Relaxed surfaces of Cd4Hg3Te6I2 (P3m1)

Miller indices refer to the conventional cell with roughly a = 9.2 Å, c = 15.1 Å. A slab's termination, or an adsorbate's site, needn't be the most stable one. Unless it was free, the lattice is the bulk crystal's, which may come from another functional.

A (11-20) slab (24 Cd, 18 Hg, 12 I and 36 Te atoms), relaxed in r2SCAN:
90
Lattice="15.0612 0 0 0 15.9101 0 0 0 28.7501" pbc="T T F"
Te 10.607 12.095 7.238
Te 6.916 9.105 7.255
Te 14.486 9.082 7.314
Te 3.074 12.083 7.252
Cd 4.326 9.764 7.949
Hg 11.91 9.794 7.922
Cd 0.481 11.537 8.125
Hg 8 11.59 8.054
I 6.856 5.229 9.702
Te 10.47 8.108 9.739
Hg 11.678 13.071 9.674
Cd 4.069 13.157 9.664
I 3.081 15.882 9.727
I 14.306 5.307 9.843
Te 2.997 8.028 9.77
Hg 7.452 8.416 9.844
Te 6.872 13.478 9.754
Te 14.436 13.47 9.763
I 10.642 15.857 9.773
Cd 0.044 8.22 9.883
Cd 4.22 5.653 10.411
Cd 11.557 5.759 10.57
Hg 7.54 11.635 11.661
Te 6.995 1.108 11.751
Te 14.599 1.137 11.796
Cd 0.095 11.762 11.82
Cd 4.2 1.214 12.03
Hg 11.715 9.454 11.985
Te 2.987 11.936 12.042
Te 10.456 11.946 12.024
Te 10.522 3.736 12.057
Te 3.005 3.849 12.078
Cd 4.114 9.372 12.053
Hg 11.878 1.044 12.167
Cd 0.055 3.786 12.389
Te 6.882 9.061 12.432
Te 14.433 9.137 12.394
Hg 7.576 3.689 12.506
Te 3.105 0.044 14.375
Te 10.469 0.061 14.375
Cd 0.234 0.383 14.375
Hg 7.419 0.541 14.375
Hg 11.723 4.778 14.375
Cd 4.169 5.019 14.375
Te 6.916 5.595 14.375
Te 14.389 5.559 14.375
I 2.988 7.844 14.375
I 10.589 7.852 14.375
Cd 3.855 13.249 14.375
I 6.762 13.22 14.375
Cd 11.195 13.277 14.375
I 14.272 13.276 14.375
Hg 7.576 3.689 16.244
Te 6.882 9.061 16.318
Cd 0.055 3.786 16.361
Te 14.433 9.137 16.356
Hg 11.878 1.044 16.583
Cd 4.2 1.214 16.72
Te 10.522 3.736 16.693
Te 3.005 3.849 16.673
Cd 4.114 9.372 16.697
Te 2.987 11.936 16.709
Te 10.456 11.946 16.726
Hg 11.715 9.454 16.765
Cd 0.095 11.762 16.93
Te 6.995 1.108 16.999
Te 14.599 1.137 16.954
Hg 7.54 11.635 17.089
Cd 11.557 5.759 18.18
Cd 4.22 5.653 18.339
I 14.306 5.307 18.907
Cd 0.044 8.22 18.867
Hg 7.452 8.416 18.906
I 6.856 5.229 19.048
Te 2.997 8.028 18.98
Te 10.47 8.108 19.011
Te 6.872 13.478 18.996
Te 14.436 13.47 18.988
I 3.081 15.882 19.023
I 10.642 15.857 18.977
Hg 11.678 13.071 19.076
Cd 4.069 13.157 19.086
Cd 0.481 11.537 20.625
Hg 8 11.59 20.696
Cd 4.326 9.764 20.801
Hg 11.91 9.794 20.828
Te 14.486 9.082 21.436
Te 6.916 9.105 21.495
Te 3.074 12.083 21.498
Te 10.607 12.095 21.512

A (11-20) slab (24 Cd, 18 Hg, 12 I and 36 Te atoms), relaxed in r2SCAN:
90
Lattice="15.0612 0 0 0 15.9101 0 0 0 28.7501" pbc="T T F"
Te 11.031 5.131 6.862
Hg 12.61 7.246 7.03
Te 14.844 8.795 7.182
Te 6.775 9.011 7.278
Te 2.91 11.934 7.388
Cd 4.119 9.549 8.019
Cd 0.223 11.362 8.152
Hg 6.902 11.492 8.205
I 6.971 5.273 9.633
Cd 11.091 5.429 9.603
Te 10.67 8.274 9.614
I 3.026 0.048 9.737
Cd 3.937 13.253 9.682
Te 14.5 13.533 9.666
Te 6.816 13.687 9.69
I 10.62 0.027 9.787
I 14.309 5.273 9.878
Te 2.981 7.874 9.914
Cd 0.02 8.077 9.907
Hg 7.917 8.417 9.88
Cd 4.377 5.564 10.457
Hg 11.895 13.466 10.459
Hg 7.481 11.808 11.621
Te 6.957 1.186 11.764
Te 14.494 1.207 11.807
Cd 0.165 11.855 11.792
Hg 11.773 9.332 11.898
Te 10.552 4.071 12.021
Cd 4.14 9.369 12.034
Cd 4.179 1.257 12.086
Te 2.995 3.859 12.088
Te 10.41 11.913 12.13
Te 3.03 11.959 12.06
Hg 11.777 1.495 12.186
Cd 0.027 3.869 12.342
Te 6.913 9.22 12.349
Te 14.493 9.241 12.357
Hg 7.716 3.753 12.483
Te 3.007 0.069 14.375
Te 10.486 0.236 14.375
Cd 0.114 0.434 14.375
Hg 7.513 0.635 14.375
Cd 4.179 4.998 14.375
Hg 11.756 5.183 14.375
Te 6.902 5.609 14.375
Te 14.483 5.639 14.375
I 3.056 7.887 14.375
I 10.545 8.005 14.375
Cd 3.85 13.32 14.375
I 6.755 13.318 14.375
I 14.239 13.321 14.375
Cd 11.092 13.444 14.375
Hg 7.716 3.753 16.267
Cd 0.027 3.869 16.409
Te 6.913 9.22 16.401
Te 14.493 9.241 16.393
Hg 11.777 1.495 16.564
Te 10.41 11.913 16.62
Cd 4.179 1.257 16.664
Te 2.995 3.859 16.662
Te 10.552 4.071 16.729
Cd 4.14 9.369 16.716
Te 3.03 11.959 16.69
Te 14.494 1.207 16.943
Hg 11.773 9.332 16.852
Te 6.957 1.186 16.987
Cd 0.165 11.855 16.958
Hg 7.481 11.808 17.129
Cd 4.377 5.564 18.293
Hg 11.895 13.466 18.291
Te 2.981 7.874 18.836
Cd 0.02 8.077 18.843
I 14.309 5.273 18.872
Hg 7.917 8.417 18.87
I 3.026 0.048 19.013
I 10.62 0.027 18.963
I 6.971 5.273 19.117
Cd 11.091 5.429 19.147
Te 10.67 8.274 19.136
Cd 3.937 13.253 19.068
Te 14.5 13.533 19.084
Te 6.816 13.687 19.06
Hg 6.902 11.492 20.545
Cd 0.223 11.362 20.598
Cd 4.119 9.549 20.731
Te 2.91 11.934 21.362
Te 6.775 9.011 21.472
Te 14.844 8.795 21.569
Hg 12.61 7.246 21.72
Te 11.031 5.131 21.888

A (10-10) slab (16 Cd, 12 Hg, 8 I and 24 Te atoms), relaxed in r2SCAN with the first 24 atoms held:
60
Lattice="9.1857 0 0 0 15.0612 0 0 0 30.2901" pbc="T T F"
Hg 4.593 11.792 12.288
Cd 4.593 4.202 12.374
Cd 0 3.919 12.493
I 0 6.808 12.493
Cd 0 11.308 12.493
I 0 14.342 12.493
Te 4.593 6.96 12.835
Te 4.593 14.504 12.791
I 4.593 3.053 15.145
I 4.593 10.617 15.145
Te 0 3.041 15.169
Te 0 10.525 15.184
Cd 0 0.149 15.521
Hg 0 7.601 15.659
Te 2.592 6.96 16.3
Te 6.593 6.96 16.3
Te 2.554 14.504 16.322
Te 6.631 14.504 16.322
Cd 2.193 4.202 16.531
Cd 6.993 4.202 16.531
Hg 2.118 11.792 16.574
Hg 7.067 11.792 16.574
Hg 1.852 7.601 18.866
Hg 7.334 7.601 18.866
Te 4.593 3.136 6.936
Te 4.593 10.649 6.959
I 0 3.023 7.307
Hg 4.593 7.981 7.809
Cd 4.593 0.541 7.868
Te 2.059 6.933 8.302
Te 7.127 6.933 8.302
Cd 2.439 4.119 8.418
Cd 6.747 4.119 8.418
Te 2.098 14.468 8.413
Te 7.087 14.468 8.413
Hg 2.87 11.86 8.785
Hg 6.316 11.86 8.785
Hg 2.774 7.469 10.852
Hg 6.411 7.469 10.852
Cd 2.597 0.241 11.017
Cd 6.588 0.241 11.017
Te 2.321 3.097 11.139
Te 6.864 3.097 11.139
Te 2.334 10.47 11.176
Te 6.851 10.47 11.176
Cd 2.009 15 18.966
Cd 7.177 15 18.966
Te 2.284 2.966 19.118
Te 6.902 2.966 19.118
Te 2.067 10.558 19.145
Te 7.119 10.558 19.145
Cd 4.593 11.396 19.581
Cd 4.593 4.328 19.755
Cd 0 4.384 19.88
I 4.593 14.213 20.385
I 4.593 6.932 20.588
Te 0 6.95 20.817
Te 0 14.633 20.828
Hg 0 11.873 20.917
I 0 10.343 23.157

A (11-21) slab (24 Cd, 18 Hg, 12 I and 36 Te atoms), relaxed in r2SCAN with the first 53 atoms held:
90
Lattice="15.9101 0 0 7.955 15.7459 0 0 0 30.6555" pbc="T T F"
Cd 10.726 2.68 11.395
Hg 14.481 10.558 11.583
Te 14.733 13.279 11.957
Cd 20.076 13.974 12.098
I 2.652 5.173 12.156
Te 10.265 5.318 12.2
Hg 15.397 5.931 12.387
Te 6.778 13.128 12.45
Cd 12.12 13.784 12.721
Te 11.944 0.905 13.233
Te 15.871 8.728 13.24
Te 3.989 0.893 13.273
I 7.955 8.816 13.266
Cd 14.525 2.04 13.493
Cd 18.562 9.476 13.468
Hg 10.812 9.94 13.609
Cd 6.57 1.98 13.691
Te 6.8 4.734 14.113
Hg 12.189 5.391 14.158
I 18.562 12.378 14.353
Te 10.309 12.533 14.4
Cd 15.534 13.209 14.606
Te 14.755 4.562 14.679
Hg 4.234 5.131 15.009
Te 7.931 0.229 15.45
Te 11.952 8.068 15.404
I 15.91 0.24 15.453
Te 19.907 8.048 15.468
Hg 14.481 9.322 15.635
Cd 10.607 1.069 15.706
Cd 2.771 1.34 15.788
Hg 6.526 9.218 15.976
Te 6.778 11.939 16.35
I 10.607 3.833 16.549
Cd 12.12 12.635 16.492
Te 2.31 3.978 16.593
Hg 7.442 4.591 16.78
Te 14.733 11.788 16.843
Cd 20.076 12.445 17.114
Te 7.916 7.388 17.633
Te 11.944 15.311 17.627
I 15.91 7.476 17.66
Te 19.899 15.299 17.666
Cd 6.57 0.7 17.886
Cd 10.607 8.137 17.861
Hg 18.768 8.6 18.002
Cd 14.525 0.64 18.084
Te 14.755 3.395 18.507
Hg 4.234 4.051 18.551
I 10.607 11.039 18.746
Te 18.264 11.194 18.793
Cd 7.579 11.87 18.999
Te 6.8 3.222 19.072
Te 22.627 14.726 7.586
Hg 6.997 12.137 8.045
Te 11.693 2.362 8.715
Cd 20.179 15.378 8.781
Te 7.69 9.74 8.854
I 15.933 10.206 8.91
Cd 14.058 3.39 9.595
Te 14.76 6.057 9.683
Cd 9.968 10.81 9.91
I 10.519 13.624 9.94
Hg 18.447 11.222 9.964
Te 18.199 13.934 10.034
Cd 7.703 14.578 10.279
Hg 12.262 6.411 10.744
Te 15.795 1.606 10.953
Te 19.865 9.148 10.963
Te 11.97 9.357 11.036
I 7.983 1.671 11.145
Hg 6.234 10.592 11.494
Cd 2.259 2.5 11.959
Hg 12.302 4.621 19.373
Cd 2.362 0.236 19.708
Hg 6.073 8.049 19.699
I 15.848 14.689 19.789
Te 3.753 6.639 19.88
Te 7.92 14.629 19.906
Te 11.72 7.094 20.152
Cd 18.504 15.707 20.157
Cd 20.191 11.691 20.709
Te 10.315 2.71 20.82
Hg 15.44 2.746 21.006
Te 6.68 10.374 21.146
I 2.685 2.503 21.214
Cd 22.069 15.19 22.014
Te 19.63 14.022 22.201
Hg 12.341 2.329 22.419
Te 14.769 1.814 23.483

A (01-11) slab (16 Cd, 12 Hg, 8 I and 24 Te atoms), relaxed in r2SCAN with the first 38 atoms held:
60
Lattice="9.1857 0 0 -4.5928 17.033 0 0 0 30.9525" pbc="T T F"
Te 2.039 0.057 11.587
Te 7.147 0.057 11.587
I 0 8.497 11.796
Te 4.593 8.791 12.027
Te 2.317 4.541 12.372
Te 6.869 4.541 12.372
Te 0 13.04 12.439
I 4.593 13.103 12.362
Cd 4.593 6.137 12.907
Cd 0 5.942 13.145
Hg -2.118 14.81 13.076
Hg 2.118 14.81 13.076
Cd 2.622 1.902 13.567
Cd 6.564 1.902 13.567
Hg 0 10.676 14.224
Te -2.592 10.409 15.091
Te 2.592 10.409 15.091
I 0 1.841 15.311
Te 4.593 2.123 15.499
Te 0 6.415 15.921
I 4.593 6.414 15.894
Te -2.263 14.871 15.904
Te 2.263 14.871 15.904
Hg 0 16.523 16.32
Cd 2.193 8.078 16.583
Cd 6.993 8.078 16.583
Cd 4.593 16.191 16.728
Hg -1.852 12.174 17.06
Hg 1.852 12.174 17.06
Cd 0 4.023 17.583
Te 2.554 3.772 18.621
Te 6.631 3.772 18.621
I 4.593 12.212 18.83
Te 0 12.506 19.061
Te 2.276 8.256 19.407
Te 6.91 8.256 19.407
I 0 16.819 19.396
Te 4.593 16.756 19.473
Hg 4.593 6.232 7.805
Te 1.97 6.492 8.098
Te 7.215 6.492 8.098
Te 4.593 2.598 8.603
I 0 2.583 8.694
Cd 2.35 3.902 9.619
Cd 6.836 3.902 9.619
Hg 2.716 7.85 10.315
Hg 6.47 7.85 10.315
Cd 4.593 0.623 10.715
Cd 4.593 9.614 19.405
Cd 0 9.836 19.458
Hg 2.039 1.458 20.109
Hg 7.147 1.458 20.109
Cd 2.01 5.529 20.652
Cd 7.176 5.529 20.652
I 4.593 5.705 22.269
Te 0 5.92 22.519
Cd 4.593 2.855 22.756
Hg 0 3.169 22.881
Te 2.234 1.514 22.963
Te 6.952 1.514 22.963
